Relaxed structures from a DFT study of EtOH adsorbed on fluorinated rutile TiO2(110), with 5.2 terminal F and 5.2 bridging F per nm²

They can include metastable forms and reference structures, such as a clean host or a free molecule. Learned potentials proposed many of the starting structures, and made any amorphous part.

A slab (C2F12H18O73Ti36), relaxed in r2SCAN+rVV10 with the first 54 atoms held:
141
Lattice="10.9719 0 0 3.3121 10.4601 0 0 0 32" pbc="T T F"
H 0.694 0.504 5
H 3.074 2.247 5
H 5.455 3.991 5
H 7.835 5.734 5
H 10.216 7.477 5
H 12.597 9.221 5
H 6.2 1.511 5.433
O 2.484 1.582 5.391
O 4.865 3.325 5.391
H 8.581 3.255 5.433
H 10.962 4.998 5.433
O 7.245 5.068 5.391
H 2.371 6.741 5.433
O 9.626 6.812 5.391
H 4.751 8.485 5.433
O 12.007 8.555 5.391
H 7.132 10.228 5.433
O 3.415 10.299 5.391
O 6.676 0.872 6.001
O 9.057 2.615 6.001
O 11.438 4.358 6.001
O 2.846 6.102 6.001
O 5.227 7.845 6.001
O 7.608 9.588 6.001
Ti 0 0 7.27
Ti 5.486 0 7.27
O 9.032 0.152 7.27
O 4.321 1.591 7.27
Ti 2.381 1.743 7.27
Ti 7.867 1.743 7.27
O 11.413 1.895 7.27
O 6.701 3.335 7.27
Ti 4.761 3.487 7.27
Ti 10.247 3.487 7.27
O 2.821 3.639 7.27
O 9.082 5.078 7.27
Ti 1.656 5.23 7.27
Ti 7.142 5.23 7.27
O 5.202 5.382 7.27
O 11.463 6.821 7.27
Ti 4.037 6.973 7.27
Ti 9.523 6.973 7.27
O 7.583 7.125 7.27
O 2.871 8.565 7.27
Ti 6.417 8.717 7.27
Ti 11.903 8.717 7.27
O 9.963 8.869 7.27
O 5.252 10.308 7.27
O 6.676 0.872 8.538
O 9.057 2.615 8.538
O 11.438 4.358 8.538
O 2.846 6.102 8.538
O 5.227 7.845 8.538
O 7.608 9.588 8.538
O 2.406 1.73 9.279
O 4.786 3.471 9.278
O 7.163 5.223 9.282
O 9.541 6.967 9.282
O 11.923 8.713 9.284
O 3.334 10.452 9.279
Ti 1.18 0.831 10.546
O 4.759 1.004 10.537
O 11.01 2.469 10.514
Ti 3.567 2.611 10.543
Ti 9.074 2.601 10.473
O 2.409 4.21 10.526
Ti 11.442 4.342 10.504
O 9.524 4.492 10.525
O 4.786 5.947 10.511
Ti 2.856 6.097 10.502
O 11.901 6.233 10.536
Ti 5.237 7.821 10.476
Ti 10.713 7.816 10.546
O 3.305 7.974 10.525
O 9.553 9.441 10.528
O 8.619 0.726 10.558
Ti 6.667 0.85 10.556
O 7.144 2.741 10.565
Ti 5.967 4.34 10.559
Ti 8.333 6.085 10.588
O 7.171 7.699 10.558
Ti 7.629 9.592 10.559
Ti 13.082 9.564 10.594
O 5.694 9.714 10.562
O 2.401 1.743 11.817
O 4.767 3.486 11.809
O 7.159 5.212 11.81
O 9.542 6.974 11.82
O 11.911 8.709 11.822
O 3.334 10.455 11.805
O 9.14 2.65 12.48
O 11.443 4.356 12.519
O 2.858 6.102 12.517
O 5.182 7.785 12.477
O 6.636 0.832 12.565
O 7.672 9.627 12.558
Ti 7.851 1.784 13.523
Ti 6.397 8.767 13.524
O 9.067 0.174 13.714
O 6.734 3.303 13.741
Ti 12.579 5.314 13.67
O 7.564 7.111 13.723
O 5.271 10.27 13.715
O 4.379 1.542 13.763
Ti 2.317 1.806 13.801
O 11.423 1.918 13.82
Ti 4.74 3.566 13.841
Ti 10.204 3.564 13.767
O 2.812 3.651 13.772
O 9.12 5.049 13.792
O 5.198 5.397 13.8
O 11.482 6.813 13.775
Ti 4.002 7.041 13.761
O 2.899 8.528 13.793
Ti 10.975 0.016 13.904
Ti 7.13 5.25 13.903
Ti 9.472 7.063 13.89
Ti 11.853 8.797 13.886
O 9.938 8.916 13.882
Ti 5.415 0.133 14.159
F 6.979 0.884 15.01
F 9.068 2.601 14.976
F 11.465 4.371 15.026
F 2.845 6.081 15.021
F 5.245 7.838 14.972
F 7.483 9.353 15.004
F 2.526 1.627 15.606
F 4.77 3.444 15.617
F 9.509 6.93 15.649
F 7.171 5.189 15.661
F 11.957 8.743 15.651
F 3.343 10.435 15.662
O 4.949 0.694 16.227
H 4.061 1.102 16.206
H 6.367 2.061 16.912
C 5.741 1.262 17.308
H 10.547 10.165 17.259
C 6.542 0.167 17.962
H 5.021 1.71 17.997
H 9.2 9.854 18.365
H 7.128 0.589 18.78

A slab (C2F12H18O73Ti36), relaxed in r2SCAN+rVV10 with the first 54 atoms held:
141
Lattice="10.9719 0 0 3.3121 10.4601 0 0 0 32" pbc="T T F"
H 0.694 0.504 5
H 3.074 2.247 5
H 5.455 3.991 5
H 7.835 5.734 5
H 10.216 7.477 5
H 12.597 9.221 5
H 6.2 1.511 5.433
O 2.484 1.582 5.391
O 4.865 3.325 5.391
H 8.581 3.255 5.433
H 10.962 4.998 5.433
O 7.245 5.068 5.391
H 2.371 6.741 5.433
O 9.626 6.812 5.391
H 4.751 8.485 5.433
O 12.007 8.555 5.391
H 7.132 10.228 5.433
O 3.415 10.299 5.391
O 6.676 0.872 6.001
O 9.057 2.615 6.001
O 11.438 4.358 6.001
O 2.846 6.102 6.001
O 5.227 7.845 6.001
O 7.608 9.588 6.001
Ti 0 0 7.27
Ti 5.486 0 7.27
O 9.032 0.152 7.27
O 4.321 1.591 7.27
Ti 2.381 1.743 7.27
Ti 7.867 1.743 7.27
O 11.413 1.895 7.27
O 6.701 3.335 7.27
Ti 4.761 3.487 7.27
Ti 10.247 3.487 7.27
O 2.821 3.639 7.27
O 9.082 5.078 7.27
Ti 1.656 5.23 7.27
Ti 7.142 5.23 7.27
O 5.202 5.382 7.27
O 11.463 6.821 7.27
Ti 4.037 6.973 7.27
Ti 9.523 6.973 7.27
O 7.583 7.125 7.27
O 2.871 8.565 7.27
Ti 6.417 8.717 7.27
Ti 11.903 8.717 7.27
O 9.963 8.869 7.27
O 5.252 10.308 7.27
O 6.676 0.872 8.538
O 9.057 2.615 8.538
O 11.438 4.358 8.538
O 2.846 6.102 8.538
O 5.227 7.845 8.538
O 7.608 9.588 8.538
O 2.399 1.738 9.284
O 4.783 3.479 9.281
O 7.165 5.218 9.279
O 9.545 6.959 9.277
O 11.923 8.712 9.281
O 3.329 10.454 9.282
Ti 1.213 0.86 10.54
Ti 6.698 0.858 10.475
O 4.756 1.002 10.523
O 11.002 2.469 10.533
Ti 5.96 4.335 10.538
O 9.521 4.493 10.536
O 4.798 5.956 10.517
Ti 2.872 6.099 10.479
Ti 8.352 6.117 10.541
O 7.17 7.698 10.527
Ti 5.242 7.839 10.502
O 3.313 7.979 10.524
O 9.549 9.437 10.514
Ti 7.629 9.594 10.501
O 5.691 9.72 10.534
O 8.622 0.729 10.56
Ti 3.582 2.609 10.6
Ti 9.089 2.632 10.557
O 7.146 2.744 10.562
O 2.408 4.212 10.556
Ti 11.444 4.346 10.559
O 11.904 6.229 10.558
Ti 10.748 7.842 10.565
Ti 13.112 9.588 10.582
O 0.021 0 11.818
O 2.391 1.736 11.821
O 4.786 3.48 11.806
O 7.163 5.229 11.815
O 9.529 6.973 11.808
O 11.923 8.697 11.807
O 6.633 0.822 12.477
O 2.911 6.131 12.487
O 5.227 7.844 12.515
O 7.617 9.595 12.514
O 9.119 2.664 12.568
O 11.399 4.33 12.568
Ti 7.842 1.793 13.529
Ti 12.598 5.269 13.555
O 9.014 0.139 13.708
O 6.728 3.302 13.73
O 2.858 3.659 13.724
Ti 6.364 8.797 13.667
Ti 5.447 0.067 13.756
O 4.354 1.558 13.787
O 9.136 5.039 13.778
Ti 7.065 5.306 13.786
O 5.203 5.403 13.805
O 11.487 6.795 13.758
Ti 3.985 7.047 13.759
O 7.569 7.147 13.755
O 2.903 8.534 13.788
O 9.959 8.893 13.786
O 5.268 10.297 13.768
Ti 10.924 0.09 13.872
Ti 2.329 1.824 13.885
O 11.391 1.941 13.881
Ti 4.763 3.5 13.907
Ti 9.5 7.066 13.853
Ti 11.894 8.741 13.904
Ti 10.155 3.619 14.152
F 6.698 0.868 14.971
F 8.961 2.345 15.017
F 11.732 4.356 15.024
F 2.862 6.093 14.983
F 5.252 7.856 15.019
F 7.604 9.571 15.017
F 2.461 1.738 15.645
F 7.246 5.168 15.601
F 9.5 6.983 15.622
F 14.263 10.412 15.637
F 4.8 3.462 15.664
F 11.923 8.712 15.661
H 8.805 4.757 16.122
O 9.676 4.312 16.188
H 11.191 2.114 16.733
H 8.856 2.788 17.346
C 9.679 3.504 17.396
C 11.009 2.819 17.545
H 11.826 3.54 17.571
H 9.489 4.203 18.214
H 11.018 2.245 18.472

A slab (C2F12H18O73Ti36), relaxed in r2SCAN+rVV10 with the first 54 atoms held:
141
Lattice="10.9719 0 0 3.3121 10.4601 0 0 0 32" pbc="T T F"
H 0.694 0.504 5
H 3.074 2.247 5
H 5.455 3.991 5
H 7.835 5.734 5
H 10.216 7.477 5
H 12.597 9.221 5
H 6.2 1.511 5.433
O 2.484 1.582 5.391
O 4.865 3.325 5.391
H 8.581 3.255 5.433
H 10.962 4.998 5.433
O 7.245 5.068 5.391
H 2.371 6.741 5.433
O 9.626 6.812 5.391
H 4.751 8.485 5.433
O 12.007 8.555 5.391
H 7.132 10.228 5.433
O 3.415 10.299 5.391
O 6.676 0.872 6.001
O 9.057 2.615 6.001
O 11.438 4.358 6.001
O 2.846 6.102 6.001
O 5.227 7.845 6.001
O 7.608 9.588 6.001
Ti 0 0 7.27
Ti 5.486 0 7.27
O 9.032 0.152 7.27
O 4.321 1.591 7.27
Ti 2.381 1.743 7.27
Ti 7.867 1.743 7.27
O 11.413 1.895 7.27
O 6.701 3.335 7.27
Ti 4.761 3.487 7.27
Ti 10.247 3.487 7.27
O 2.821 3.639 7.27
O 9.082 5.078 7.27
Ti 1.656 5.23 7.27
Ti 7.142 5.23 7.27
O 5.202 5.382 7.27
O 11.463 6.821 7.27
Ti 4.037 6.973 7.27
Ti 9.523 6.973 7.27
O 7.583 7.125 7.27
O 2.871 8.565 7.27
Ti 6.417 8.717 7.27
Ti 11.903 8.717 7.27
O 9.963 8.869 7.27
O 5.252 10.308 7.27
O 6.676 0.872 8.538
O 9.057 2.615 8.538
O 11.438 4.358 8.538
O 2.846 6.102 8.538
O 5.227 7.845 8.538
O 7.608 9.588 8.538
O 2.398 1.738 9.282
O 4.782 3.481 9.281
O 7.164 5.217 9.278
O 9.545 6.959 9.277
O 11.921 8.712 9.28
O 3.328 10.455 9.283
Ti 1.234 0.877 10.538
Ti 6.697 0.854 10.475
O 4.756 1.003 10.522
O 11.003 2.471 10.533
Ti 5.983 4.35 10.53
O 9.523 4.495 10.536
O 4.799 5.958 10.518
Ti 2.869 6.097 10.478
O 7.171 7.699 10.527
Ti 5.241 7.836 10.503
O 3.315 7.98 10.524
O 9.55 9.438 10.514
Ti 7.624 9.594 10.502
O 5.692 9.721 10.534
O 8.623 0.73 10.562
Ti 3.604 2.624 10.605
Ti 9.086 2.629 10.554
O 7.147 2.744 10.56
O 2.41 4.214 10.558
Ti 11.44 4.346 10.554
Ti 8.374 6.133 10.554
O 11.906 6.23 10.558
Ti 10.768 7.859 10.558
Ti 13.138 9.603 10.59
O 2.393 1.735 11.819
O 4.79 3.478 11.806
O 7.16 5.23 11.816
O 9.527 6.978 11.809
O 11.926 8.695 11.809
O 3.336 10.458 11.819
O 6.628 0.822 12.477
O 2.914 6.138 12.487
O 5.228 7.849 12.519
O 7.615 9.595 12.517
O 9.119 2.667 12.562
O 11.398 4.335 12.566
Ti 7.843 1.795 13.529
Ti 12.606 5.272 13.554
O 9.012 0.139 13.704
O 6.726 3.299 13.722
O 2.866 3.662 13.705
Ti 6.365 8.803 13.673
Ti 5.449 0.066 13.757
O 4.347 1.555 13.801
O 9.133 5.047 13.755
Ti 7.07 5.306 13.79
O 5.207 5.406 13.811
O 11.487 6.791 13.763
Ti 3.989 7.051 13.761
O 7.567 7.145 13.768
O 2.907 8.539 13.799
O 9.959 8.893 13.787
O 5.27 10.303 13.783
Ti 10.922 0.095 13.883
Ti 2.328 1.831 13.887
O 11.388 1.942 13.857
Ti 4.766 3.501 13.904
Ti 9.502 7.061 13.862
Ti 11.893 8.745 13.901
Ti 10.163 3.626 14.118
F 6.698 0.867 14.972
F 8.962 2.349 15.006
F 11.763 4.325 15.013
F 2.864 6.092 14.984
F 5.252 7.858 15.024
F 7.607 9.569 15.021
F 7.269 5.121 15.601
F 9.505 6.988 15.629
F 14.25 10.449 15.647
F 2.411 1.788 15.652
F 4.797 3.466 15.663
F 11.921 8.712 15.659
O 9.727 4.303 16.114
H 8.796 4.609 16.163
H 11.074 3.131 17.093
C 10.08 3.533 17.293
H 9.38 2.702 17.397
H 10.783 5.262 18.362
C 10.076 4.444 18.496
H 9.082 4.863 18.663
H 10.357 3.874 19.383

A slab (C2F12H18O73Ti36), relaxed in r2SCAN+rVV10 with the first 54 atoms held:
141
Lattice="10.9719 0 0 3.3121 10.4601 0 0 0 32" pbc="T T F"
H 0.694 0.504 5
H 3.074 2.247 5
H 5.455 3.991 5
H 7.835 5.734 5
H 10.216 7.477 5
H 12.597 9.221 5
H 6.2 1.511 5.433
O 2.484 1.582 5.391
O 4.865 3.325 5.391
H 8.581 3.255 5.433
H 10.962 4.998 5.433
O 7.245 5.068 5.391
H 2.371 6.741 5.433
O 9.626 6.812 5.391
H 4.751 8.485 5.433
O 12.007 8.555 5.391
H 7.132 10.228 5.433
O 3.415 10.299 5.391
O 6.676 0.872 6.001
O 9.057 2.615 6.001
O 11.438 4.358 6.001
O 2.846 6.102 6.001
O 5.227 7.845 6.001
O 7.608 9.588 6.001
Ti 0 0 7.27
Ti 5.486 0 7.27
O 9.032 0.152 7.27
O 4.321 1.591 7.27
Ti 2.381 1.743 7.27
Ti 7.867 1.743 7.27
O 11.413 1.895 7.27
O 6.701 3.335 7.27
Ti 4.761 3.487 7.27
Ti 10.247 3.487 7.27
O 2.821 3.639 7.27
O 9.082 5.078 7.27
Ti 1.656 5.23 7.27
Ti 7.142 5.23 7.27
O 5.202 5.382 7.27
O 11.463 6.821 7.27
Ti 4.037 6.973 7.27
Ti 9.523 6.973 7.27
O 7.583 7.125 7.27
O 2.871 8.565 7.27
Ti 6.417 8.717 7.27
Ti 11.903 8.717 7.27
O 9.963 8.869 7.27
O 5.252 10.308 7.27
O 6.676 0.872 8.538
O 9.057 2.615 8.538
O 11.438 4.358 8.538
O 2.846 6.102 8.538
O 5.227 7.845 8.538
O 7.608 9.588 8.538
O 2.401 1.738 9.284
O 4.783 3.479 9.28
O 7.168 5.215 9.278
O 9.549 6.96 9.279
O 11.923 8.707 9.282
O 3.331 10.455 9.282
Ti 1.192 0.842 10.538
Ti 6.682 0.852 10.474
O 4.755 1 10.525
O 11.001 2.466 10.529
O 9.519 4.489 10.536
O 4.799 5.956 10.512
Ti 2.866 6.083 10.476
O 7.173 7.698 10.525
Ti 5.227 7.834 10.502
Ti 10.73 7.824 10.536
O 3.314 7.98 10.525
O 9.548 9.433 10.514
Ti 7.622 9.576 10.503
O 5.691 9.719 10.537
O 8.62 0.726 10.557
Ti 3.559 2.588 10.597
Ti 9.081 2.614 10.555
O 7.144 2.74 10.566
O 2.409 4.211 10.557
Ti 5.939 4.319 10.552
Ti 11.427 4.338 10.56
Ti 8.314 6.085 10.552
O 11.906 6.228 10.563
Ti 13.092 9.571 10.602
O 0.019 0 11.82
O 2.389 1.735 11.823
O 4.786 3.474 11.81
O 7.157 5.237 11.811
O 9.533 6.966 11.817
O 11.916 8.704 11.807
O 6.629 0.811 12.481
O 2.929 6.134 12.477
O 5.235 7.842 12.517
O 7.621 9.59 12.52
O 9.119 2.649 12.565
O 11.393 4.317 12.558
Ti 7.845 1.777 13.523
Ti 12.598 5.271 13.524
O 9.013 0.133 13.714
O 6.735 3.304 13.74
O 2.853 3.66 13.724
O 11.507 6.801 13.716
Ti 6.365 8.795 13.67
Ti 5.437 0.072 13.768
O 4.35 1.555 13.794
O 9.125 5.017 13.762
Ti 7.085 5.281 13.841
O 5.202 5.399 13.799
Ti 3.994 7.035 13.761
O 7.587 7.148 13.772
Ti 9.494 7.061 13.801
O 2.911 8.535 13.793
O 9.953 8.874 13.822
O 5.268 10.296 13.775
Ti 10.923 0.081 13.884
Ti 2.322 1.825 13.894
O 11.388 1.943 13.883
Ti 4.758 3.512 13.901
Ti 11.899 8.726 13.906
Ti 10.153 3.603 14.158
F 6.698 0.866 14.976
F 8.965 2.338 15.01
F 11.712 4.412 15.004
F 2.859 6.09 14.973
F 5.259 7.848 15.021
F 7.599 9.574 15.026
F 7.194 5.219 15.617
F 9.603 6.81 15.606
F 14.258 10.423 15.648
F 2.439 1.753 15.652
F 4.806 3.456 15.66
F 11.933 8.688 15.664
O 9.758 4.217 16.226
H 9.635 5.187 16.205
H 8.03 3.272 16.914
H 10.021 1.739 17.25
C 8.981 3.63 17.308
C 9.788 2.536 17.956
H 8.771 4.449 17.998
H 10.722 2.928 18.359
H 9.213 2.099 18.774

A slab (F12H12O72Ti36), relaxed in r2SCAN+rVV10 with the first 54 atoms held:
132
Lattice="10.9719 0 0 3.3121 10.4601 0 0 0 28" pbc="T T F"
H 0.694 0.504 5
H 3.074 2.247 5
H 5.455 3.991 5
H 7.835 5.734 5
H 10.216 7.477 5
H 12.597 9.221 5
H 6.2 1.511 5.433
O 2.484 1.582 5.391
O 4.865 3.325 5.391
H 8.581 3.255 5.433
H 10.962 4.998 5.433
O 7.245 5.068 5.391
H 2.371 6.741 5.433
O 9.626 6.812 5.391
H 4.751 8.485 5.433
O 12.007 8.555 5.391
H 7.132 10.228 5.433
O 3.415 10.299 5.391
O 6.676 0.872 6.001
O 9.057 2.615 6.001
O 11.438 4.358 6.001
O 2.846 6.102 6.001
O 5.227 7.845 6.001
O 7.608 9.588 6.001
Ti 0 0 7.27
Ti 5.486 0 7.27
O 9.032 0.152 7.27
O 4.321 1.591 7.27
Ti 2.381 1.743 7.27
Ti 7.867 1.743 7.27
O 11.413 1.895 7.27
O 6.701 3.335 7.27
Ti 4.761 3.487 7.27
Ti 10.247 3.487 7.27
O 2.821 3.639 7.27
O 9.082 5.078 7.27
Ti 1.656 5.23 7.27
Ti 7.142 5.23 7.27
O 5.202 5.382 7.27
O 11.463 6.821 7.27
Ti 4.037 6.973 7.27
Ti 9.523 6.973 7.27
O 7.583 7.125 7.27
O 2.871 8.565 7.27
Ti 6.417 8.717 7.27
Ti 11.903 8.717 7.27
O 9.963 8.869 7.27
O 5.252 10.308 7.27
O 6.676 0.872 8.538
O 9.057 2.615 8.538
O 11.438 4.358 8.538
O 2.846 6.102 8.538
O 5.227 7.845 8.538
O 7.608 9.588 8.538
O 2.402 1.733 9.28
O 4.783 3.477 9.28
O 7.163 5.22 9.28
O 9.545 6.963 9.28
O 11.925 8.706 9.28
O 3.334 10.45 9.28
O 8.621 0.725 10.529
Ti 6.694 0.864 10.498
O 4.762 1.001 10.542
O 11.002 2.469 10.529
Ti 9.074 2.608 10.498
O 7.144 2.744 10.542
O 2.411 4.213 10.529
Ti 11.454 4.352 10.498
O 9.524 4.487 10.542
O 4.791 5.956 10.529
Ti 2.864 6.094 10.498
O 11.904 6.231 10.542
O 7.172 7.699 10.529
Ti 5.244 7.838 10.498
O 3.313 7.974 10.542
O 9.553 9.443 10.529
Ti 7.625 9.581 10.498
O 5.694 9.717 10.542
Ti 1.21 0.866 10.567
Ti 3.591 2.609 10.574
Ti 5.972 4.352 10.567
Ti 8.352 6.097 10.573
Ti 10.734 7.839 10.567
Ti 13.114 9.582 10.574
O 2.396 1.74 11.816
O 4.776 3.483 11.816
O 7.157 5.227 11.816
O 9.537 6.97 11.816
O 11.918 8.713 11.816
O 3.327 10.457 11.816
O 6.694 0.861 12.52
O 9.075 2.604 12.52
O 11.456 4.348 12.52
O 2.864 6.091 12.52
O 5.245 7.834 12.52
O 7.626 9.578 12.52
Ti 5.453 0.059 13.711
Ti 7.833 1.803 13.711
Ti 10.214 3.546 13.711
Ti 12.594 5.29 13.711
Ti 4.004 7.032 13.711
Ti 6.384 8.776 13.711
O 9.029 0.171 13.802
O 4.357 1.557 13.768
O 11.41 1.915 13.802
O 6.738 3.3 13.768
O 2.819 3.657 13.802
O 9.118 5.043 13.768
O 5.199 5.401 13.801
O 11.499 6.786 13.768
O 7.58 7.144 13.801
O 2.908 8.53 13.768
O 9.96 8.888 13.801
O 5.288 10.273 13.768
Ti 10.948 0.048 13.897
Ti 2.356 1.792 13.898
Ti 4.737 3.534 13.898
Ti 7.118 5.278 13.897
Ti 9.498 7.022 13.897
Ti 11.88 8.765 13.898
F 6.689 0.869 15.018
F 9.069 2.613 15.018
F 11.45 4.356 15.018
F 2.859 6.099 15.018
F 5.24 7.842 15.018
F 7.62 9.585 15.018
F 2.428 1.694 15.649
F 4.81 3.439 15.649
F 7.189 5.181 15.648
F 9.569 6.924 15.648
F 11.949 8.667 15.649
F 3.359 10.411 15.648
